Relaxed structures: amorphous In63Ga27Zn10 oxide

A learned potential made each cell by melting and quenching, and DFT then relaxed it at 0 K.

A cell of the glass, with its volume free (Ga11In25O58Zn4), relaxed in r2SCAN+rVV10:
98
Lattice="10.7355 0 0 0 10.7355 0 0 0 10.7355" pbc="T T T"
O 0.262 2.775 0.046
O 0.057 5.779 0.103
Ga 5.484 8.943 0.228
O 2.062 8.103 0.437
O 5.24 2.472 0.534
O 3.159 5.224 0.508
In 7.107 6.506 0.846
O 2.875 1.051 0.897
O 9.611 8.111 1.036
Ga 2.815 9.833 0.979
Ga 0.55 7.342 1.147
In 9.585 4.007 1.152
In 0.775 1.098 1.285
O 6.955 8.518 1.423
O 5.74 5.016 1.499
O 4.395 9.21 1.785
O 9.51 0.009 1.869
Zn 4.13 2.074 2.115
O 8.44 5.54 2.166
Ga 3.969 5.19 2.268
O 8.252 2.766 2.366
O 0.408 4.373 2.527
In 8.527 9.004 2.723
O 1.834 9.941 2.66
O 3.198 3.607 2.962
O 0.806 7.299 3.015
O 0.559 1.826 3.162
O 3.799 6.723 3.201
Zn 2.693 8.226 3.187
O 5.24 1.092 3.311
Zn 5.221 9.931 3.307
In 9.129 1.271 3.514
In 7.173 4.159 3.455
In 10.109 5.79 3.577
Ga 1.52 3.548 3.835
O 9.205 7.683 4.175
O 7.785 10.412 4.166
O 5.555 4.933 4.338
In 1.554 0.472 4.449
O 5.764 8.618 4.612
Ga 0.381 8.27 4.693
O 8.739 4.884 4.919
In 4.837 6.812 5.025
O 0.845 5 5.142
O 10.658 10.035 5.05
O 3.403 10.694 5.143
O 2.262 8.136 5.22
In 4.934 1.423 5.311
O 9.547 2.13 5.342
O 1.728 2.412 5.351
O 6.663 2.722 5.379
Ga 6.928 9.646 5.668
In 8.486 6.687 6.001
Ga 8.007 1.974 6.322
In 10.174 3.917 6.327
O 3.676 5.582 6.266
O 10.593 7.477 6.37
In 5.447 4.373 6.506
In 1.844 6.448 6.503
O 6.498 6.267 6.556
O 4.295 2.716 6.706
O 5.601 10.509 6.734
O 7.888 8.517 6.811
In 3.555 9.584 6.854
O 8.052 0.271 6.997
In 9.774 9.656 6.986
In 2.373 2.614 7.335
O 8.515 3.082 7.696
O 9.273 5.493 7.658
O 4.43 7.902 7.675
O 0.018 0.594 7.858
O 1.929 8.863 8.042
O 0.601 3.475 8.084
O 2.804 0.688 8.15
Ga 6.784 0.058 8.39
In 6.364 7.43 8.378
O 6.033 4.62 8.617
O 1.638 6.182 8.642
Ga 7.901 4.646 8.762
Ga 1.332 10.417 8.785
O 9.898 8.766 8.883
O 5.95 1.53 8.975
In 10.232 6.775 8.998
In 9.862 2.111 9.06
O 3.201 3.27 9.284
In 3.15 7.628 9.402
O 6.741 9.294 9.47
O 7.918 6.425 9.628
In 4.054 1.288 9.795
O 8.402 0.785 9.87
In 1.591 4.421 10.032
O 3.959 9.797 10.081
O 8.342 3.6 10.254
In 4.841 4.352 10.301
O 5.192 7.167 10.262
O 0.707 10.454 10.506
Zn 7.045 2.101 10.598
In 9.299 9.803 10.583

A cell of the glass, with its volume free (Ga11In25O58Zn4), relaxed in r2SCAN+rVV10:
98
Lattice="10.7675 0 0 0 10.7675 0 0 0 10.7675" pbc="T T T"
In 4.99 0.698 0.082
In 2.797 3.052 0.234
Zn 1.162 7.721 0.156
O 10.001 1.19 0.257
Ga 7.219 3.423 0.287
O 5.754 7.605 0.438
O 2.971 7.131 0.517
O 6.855 1.688 0.585
O 8.709 9.028 0.672
In 9.924 5.336 0.823
O 3.957 4.73 0.899
Zn 3.999 8.679 0.852
In 8.283 0.265 1.128
O 1.767 1.33 1.103
O 1.172 4.159 1.084
O 0.641 9.304 1.27
O 4.249 2.107 1.664
In 6.914 6.38 1.689
O 0.321 6.781 1.805
O 6.967 4.209 1.935
In 0.137 2.358 2.008
In 2.209 5.772 2.038
Ga 9.937 8.351 2.016
O 4.534 10.149 1.954
O 9.648 3.949 2.398
O 8.684 6.863 2.546
In 4.949 3.921 2.599
In 3.003 0.702 2.694
O 9.279 1.255 2.904
O 7.364 10.129 2.896
O 5.622 6.083 3.281
O 3.129 4.503 3.431
O 2.644 7.302 3.446
Ga 5.673 10.045 3.424
In 8.157 3.102 3.578
O 1.617 2.046 3.809
O 10.025 8.874 3.852
Ga 4.301 7.06 4.14
O 2.07 10.134 4.113
Ga 9.106 6.481 4.281
O 4.823 0.691 4.437
O 5.958 3.502 4.415
O 5.004 8.727 4.514
In 8.706 10.562 4.48
In 1.137 8.168 4.635
O 8.608 4.696 4.932
O 0.062 6.337 4.903
Ga 1.146 0.744 5.053
O 7.628 1.667 5.068
In 2.616 3.58 5.076
O 7.713 7.156 5.338
In 6.491 5.397 5.386
Ga 5.687 1.989 5.532
O 4.396 5.915 5.602
In 3.748 9.981 5.681
O 10.266 0.55 5.757
O 7.755 9.798 6.207
O 2.521 8.339 6.344
O 4.029 2.813 6.413
O 1.14 3.359 6.431
In 10.381 4.855 6.397
O 2.318 0.577 6.456
Zn 8.217 2.177 6.849
Ga 8.325 8.08 6.842
O 10.149 8.752 7.142
In 3.257 6.453 7.176
O 6.298 1.81 7.359
O 6.519 4.827 7.35
O 1.204 6.06 7.431
O 4.671 10.212 7.525
Ga 10.169 10.563 7.478
O 9.271 6.41 7.586
O 9.262 3.565 7.679
In 2.328 2.055 7.856
In 6.73 10.433 7.988
O 8.749 0.76 8.232
In 5.147 3.46 8.205
Ga 0.094 7.371 8.269
O 7.41 8.35 8.445
In 3.166 9.219 8.548
O 0.665 0.648 8.593
O 4.268 7.477 8.648
O 3.471 4.84 8.672
In 8.002 5.234 8.781
Zn 1.46 4.973 9.096
O 1.196 8.693 9.164
In 10.003 2.31 9.256
O 3.957 2.086 9.435
O 1.266 3.094 9.353
O 6.149 4.4 9.892
O 0.193 6.234 9.871
O 6.493 10.158 10.128
In 4.527 6.063 10.156
O 8.883 3.844 10.321
Ga 7.334 8.351 10.292
O 3.257 10.18 10.4
In 0.978 10.629 10.546
O 8.091 6.437 10.605

A cell of the glass, with its volume free (Ga11In27O61Zn4), relaxed in r2SCAN+rVV10:
103
Lattice="10.994 0 0 0 10.994 0 0 0 10.994" pbc="T T T"
O 10.015 5.598 0.123
O 7.554 1.151 0.32
O 5.348 6.138 0.266
O 4.835 0.669 0.824
O 1.679 1.957 0.813
O 7.266 4.204 0.75
Ga 2.986 0.636 1.04
O 1.867 10.071 1.001
O 10.049 10.179 0.991
In 5.93 2.514 1.091
O 2.722 7.251 1.246
In 9.265 1.055 1.618
In 2.899 5.196 1.692
O 6.483 9.462 1.738
In 9.049 4.787 1.81
O 8.052 6.881 1.77
O 4.736 4.132 2.094
In 6.137 5.817 2.21
O 9.938 2.96 2.385
Ga 0.514 9.913 2.431
In 8.401 8.877 2.54
In 1.099 2.259 2.82
O 10.477 8.327 2.82
O 2.978 1.099 2.94
In 3.21 8.306 3.049
O 10.905 0.559 3.082
O 2.201 3.977 3.119
O 8.277 10.935 3.137
O 5.952 1.92 3.16
O 4.832 6.972 3.36
In 6.141 10.818 3.401
O 10.171 5.384 3.542
O 7.494 4.852 3.563
In 4.018 2.941 3.722
O 1.937 6.663 3.715
O 1.76 9.551 3.845
Ga 0.142 6.998 3.912
Zn 7.117 3.018 4.202
O 4.526 9.676 4.178
Ga 10.146 3.667 4.414
O 7.612 8.106 4.387
Zn 9.531 0.621 4.56
In 2.836 0.004 4.949
O 8.84 2.401 4.855
O 0.627 2.721 4.897
In 8.376 6.232 5.044
O 4.053 4.606 5.15
Ga 2.771 5.912 5.194
In 5.5 7.879 5.162
O 3.653 1.867 5.435
O 6.91 10.703 5.466
O 10.399 7.051 5.61
Zn 8.333 9.309 5.821
O 9.953 10.285 5.826
O 3.528 7.389 6.005
O 6.644 3.027 6.103
O 9.397 4.597 6.092
O 6.58 6.219 6.168
O 1.52 5.098 6.267
In 2.111 2.942 6.444
O 1.543 0.827 6.674
Ga 8.353 3.118 6.749
In 5.436 4.543 6.696
Ga 10.847 5.66 6.767
O 3.686 10.472 6.981
In 5.724 10.757 7.075
O 8.464 7.96 7.23
O 5.58 8.639 7.194
In 10.649 0.355 7.413
O 9.435 1.969 7.593
O 4.179 3.232 7.763
In 3.415 8.454 7.812
In 6.76 7.237 8.179
Ga 2.409 0.211 8.29
O 1.652 3.583 8.405
O 10.531 5.533 8.548
O 5.287 5.638 8.6
Zn 9.048 9.01 8.625
O 1.74 9.465 8.633
O 7.749 3.626 8.673
O 6.268 0.812 8.818
Ga 4.826 2.033 9.043
In 3.316 4.694 9.099
O 9.461 10.729 9.119
O 0.783 0.807 9.25
O 2.731 6.802 9.158
In 8.385 1.613 9.397
Ga 9.211 4.582 9.538
O 3.385 1.085 9.565
O 7.815 5.984 9.596
O 4.596 9.23 9.727
O 7.422 8.716 9.876
O 10.526 8.107 10.005
In 0.911 2.722 10.091
Ga 6.323 4.888 10.134
In 0.772 6.398 10.052
O 9.835 2.958 10.344
O 5.113 3.391 10.286
In 0.405 10.03 10.328
In 4.036 7.611 10.727
O 1.985 4.77 10.825
In 6.173 10.273 10.793
In 8.727 7.381 10.885

A cell of the glass, with its volume free (Ga11In25O58Zn4), relaxed in r2SCAN+rVV10:
98
Lattice="10.7736 0 0 0 10.7736 0 0 0 10.7736" pbc="T T T"
O 0.709 2.61 0.114
O 1.572 6.284 0.131
O 5.688 9.285 0.436
O 6.674 3.669 0.593
Ga 1.398 10.249 0.685
In 5.376 5.295 0.888
Ga 9.695 2.732 1.087
O 2.887 9.269 1.105
O 9.725 4.581 1.175
O 9.672 7.438 1.317
O 4.632 1.572 1.381
O 6.867 6.687 1.533
Zn 8.741 10.734 1.621
Ga 1.615 2.682 1.699
O 2.086 0.888 1.808
O 2.563 4.209 1.828
O 4.087 6.769 1.833
Ga 6.558 8.493 1.842
O 10.678 10.079 1.899
In 2.044 6.314 2.087
O 8.346 1.759 2.202
In 6.335 2.434 2.382
In 8.51 5.754 2.361
In 3.989 10.605 2.449
O 0.016 2.431 2.714
O 7.948 9.361 2.731
O 5.34 4.231 2.82
Ga 10.242 8.417 2.911
O 5.297 9.018 3.183
Ga 3.64 4.065 3.331
O 1.223 7.708 3.303
In 0.755 0.473 3.521
O 7.983 4.129 3.638
O 5.385 0.989 3.768
O 9.337 7 3.926
In 4.605 7.113 3.892
O 3.065 5.584 4.244
Zn 6.663 10.265 4.202
In 9.209 2.591 4.326
O 2.748 2.822 4.315
O 2.647 10.62 4.308
O 6.484 6.44 4.414
O 10.554 9.518 4.498
O 7.848 0.971 5.013
Ga 7.875 7.459 5.038
In 1.938 8.717 5.138
O 10.63 1.323 5.227
In 4.056 1.577 5.333
In 6.964 4.688 5.481
Zn 10.46 6.364 5.549
O 3.893 8.043 5.581
O 7.454 9.078 5.639
O 0.192 4.478 5.699
In 2.23 4.354 5.906
In 9.114 10.318 5.919
O 5.43 3.287 5.963
O 8.435 3.279 6.249
O 8.582 6.259 6.32
O 0.944 7.454 6.441
In 1.146 0.861 6.754
In 6.917 1.74 6.841
O 5.053 0.636 6.862
O 2.581 2.431 6.969
O 2.375 9.987 7.069
O 6.044 5.93 7.308
O 3.349 5.335 7.365
In 4.361 7.286 7.432
O 10.494 10.103 7.413
In 10.03 3.861 7.507
O 7.979 0.228 7.901
In 4.943 4.165 8.004
Ga 3.904 10.496 7.99
O 0.077 2.003 8.157
O 6.754 3.272 8.335
In 7.874 6.366 8.28
In 0.925 8.542 8.271
O 4.988 9.078 8.532
O 1.027 4.571 8.705
O 2.767 7.736 8.859
O 8.96 4.793 9.042
In 9.748 0.461 9.144
In 1.917 2.669 9.131
O 10.171 7.374 9.2
Zn 2.596 5.753 9.293
O 3.175 0.698 9.431
In 6.768 9.883 9.397
O 7.533 7.871 9.573
O 3.894 3.311 9.674
O 0.635 10.071 9.848
O 6.176 1.103 9.854
O 4.603 6.096 9.893
Ga 7.261 2.661 9.958
In 10.571 5.49 10.244
Ga 4.495 1.646 10.349
O 8.939 2.05 10.299
Ga 9.152 8.223 10.498
In 4.044 8.09 10.583
O 8.651 10.021 10.575

A cell of the glass, with its volume free (Ga11In25O58Zn4), relaxed in r2SCAN+rVV10:
98
Lattice="10.7859 0 0 0 10.7859 0 0 0 10.7859" pbc="T T T"
O 6.567 7.726 0.224
In 2.809 3.692 0.315
O 7.421 4.994 0.361
O 5.945 10.542 0.394
O 6.014 2.546 0.532
O 9.721 6.884 0.647
O 0.985 2.578 0.732
In 9.843 9.002 0.891
O 2.859 10.447 0.989
O 9.75 3.979 1.062
In 5.713 6.132 1.096
In 4.628 1.11 1.197
In 7.852 2.871 1.367
Zn 6.495 9.12 1.561
O 10.368 0.05 1.759
O 1.137 7.962 1.885
O 3.191 2.431 2.021
In 8.71 5.605 1.984
In 1.44 0.965 2.053
O 1.794 4.956 2.144
Ga 0.332 3.763 2.282
O 8.336 9.203 2.502
O 4.873 5.103 2.632
O 4.904 8.482 2.621
In 2.892 8.955 2.604
O 7.611 1.236 2.777
O 7.16 6.703 2.936
Ga 9.025 0.105 3.03
O 7.931 3.979 3.166
Zn 3.377 4.093 3.171
O 4.751 0.744 3.451
O 0.404 2.321 3.473
O 10.292 5.17 3.51
In 0.988 6.628 3.507
O 2.003 10.495 3.732
Ga 6.316 1.505 4.064
In 6.352 4.927 4.12
In 8.438 7.792 4.181
O 2.753 7.385 4.28
O 10.428 7.917 4.623
In 5.247 8.029 4.584
O 9.613 0.159 4.776
In 3.09 1.21 4.836
O 5.771 3.086 4.93
O 2.923 3.423 4.877
Ga 10.631 1.721 5.163
Ga 9.516 4.71 5.16
O 8.059 5.804 5.442
O 7.066 8.729 5.353
O 5.3 6.159 5.482
Zn 0.494 9.755 5.472
O 6.782 0.991 5.771
O 9.478 3.003 5.88
O 1.221 0.868 6.064
Ga 2.709 7.6 6.141
O 4.096 8.883 6.136
O 0.008 5.5 6.269
Ga 3.349 4.208 6.482
In 7.88 10.271 6.544
O 4.041 1.23 6.692
Ga 5.596 2.239 6.668
O 1.275 8.453 6.802
In 10.189 7.357 7.029
O 9.677 9.331 6.993
O 2.795 5.963 7.107
In 6.591 6.076 7.122
O 4.954 4.008 7.394
O 2.111 3.303 7.544
In 8.483 2.804 7.767
Ga 4.757 9.262 7.834
O 8.815 0.802 7.981
In 0.809 4.748 8.076
O 8.164 7.093 8.124
In 2.589 1.385 8.249
O 6.471 9.849 8.19
O 6.499 1.983 8.342
O 5.22 7.42 8.271
O 7.384 4.521 8.358
O 3.352 10.13 8.728
In 10.299 10.274 8.746
O 10.658 6.467 8.922
O 9.98 3.711 8.998
In 3.66 6.309 9.07
O 0.711 1.108 9.245
Zn 7.197 8.308 9.323
In 5.595 3.478 9.489
In 8.779 5.628 9.634
In 7.259 0.473 9.735
O 3.729 2.237 9.876
O 1.929 5.157 9.892
O 8.672 9.598 10.019
O 0.661 9.089 10.119
Ga 2.503 9.475 10.212
Ga 10.431 2.364 10.261
O 4.549 5.031 10.446
O 2.982 7.7 10.462
O 8.728 1.742 10.604
In 1.004 6.867 10.766

A cell of the glass, with its volume free (Ga11In27O61Zn4), relaxed in r2SCAN+rVV10:
103
Lattice="10.9524 0 0 0 10.9524 0 0 0 10.9524" pbc="T T T"
In 2.905 4.901 0.025
O 3.525 8.693 0.03
In 8.465 6.128 0.218
In 5.239 7.404 0.208
O 9.023 10.56 0.283
O 0.597 1.496 0.478
O 9.625 4.46 0.639
O 3.515 0.973 0.701
Zn 5.688 3.871 1.062
O 6.571 5.65 1.073
O 0.802 6.582 1.135
Ga 8.705 2.943 1.301
O 3.798 6.262 1.314
In 7.838 9.196 1.309
In 10.864 10.765 1.48
O 6.99 2.56 1.708
O 2.233 3.845 1.81
In 2.575 8.017 1.786
O 8.885 7.456 1.904
In 0.293 4.466 1.962
O 5.994 8.356 2.017
In 3.334 1.936 2.503
O 0.899 9.175 2.47
O 9.975 2.784 2.63
O 4.657 3.542 2.757
In 10.684 7.407 2.941
O 7.222 10.504 2.879
Zn 3.391 5.192 3.02
In 6.556 6.431 2.994
O 3.625 9.266 3.071
Ga 5.388 9.86 3.094
O 10.137 10.857 3.421
O 2.185 6.781 3.548
O 4.817 0.796 3.714
O 1.796 1.2 3.664
In 6.277 2.623 3.739
O 10.624 5.349 3.816
O 7.515 4.587 3.914
O 4.826 6.143 4.149
Ga 8.488 0.091 4.158
In 1.07 10.146 4.371
In 9.41 3.587 4.48
O 7.497 7.411 4.557
Zn 3.695 7.92 4.669
O 7.987 1.803 4.801
O 2.464 4.131 4.868
O 0.162 8.063 4.948
O 5.391 9.387 4.942
Ga 1.76 2.411 5.086
Ga 4.167 0.029 5.344
In 1.219 6.086 5.26
O 0.003 2.628 5.61
Ga 7.014 8.84 5.601
O 2.772 9.733 5.604
O 8.524 9.87 5.59
O 5.576 2.993 5.724
In 4.291 4.867 5.806
In 7.491 5.724 5.758
O 2.839 1.382 6.23
O 3.08 6.685 6.249
O 0.247 10.654 6.348
O 8.461 3.948 6.489
Ga 7.156 2.515 6.655
In 10.166 8.697 6.683
O 5.294 0.424 6.825
O 5.862 5.586 6.939
O 8.853 6.895 6.937
O 0.346 5.469 6.998
In 10.145 1.406 7.063
O 6.498 8.594 7.375
O 8.176 1.246 7.591
In 2.001 10.381 7.583
In 4.232 2.05 7.702
O 3.547 4.017 7.697
Ga 5.503 9.974 8.006
In 9.478 5.119 8.081
O 1.124 8.465 8.095
In 1.547 4.311 8.152
In 3.196 7.401 8.19
O 3.787 9.391 8.3
O 6.171 2.711 8.396
O 10.524 3.309 8.427
O 9.15 9.322 8.416
In 7.845 7.647 8.654
O 10.859 0.723 8.933
In 5.658 4.784 8.863
O 2.929 0.855 8.999
O 7.643 5.429 9.215
O 4.797 6.637 9.3
O 2.02 6.033 9.415
In 7.31 1.271 9.518
O 9.799 6.693 9.598
Ga 10.08 10.16 9.702
O 5.9 10.743 9.671
Ga 10.602 2.318 9.993
O 1.644 3.345 10.032
In 0.654 7.507 10.088
Zn 3.981 10.427 10.377
Ga 2.262 1.675 10.538
O 8.806 2.218 10.524
O 4.612 3.829 10.453
O 7.246 8.003 10.589
O 0.49 9.475 10.73
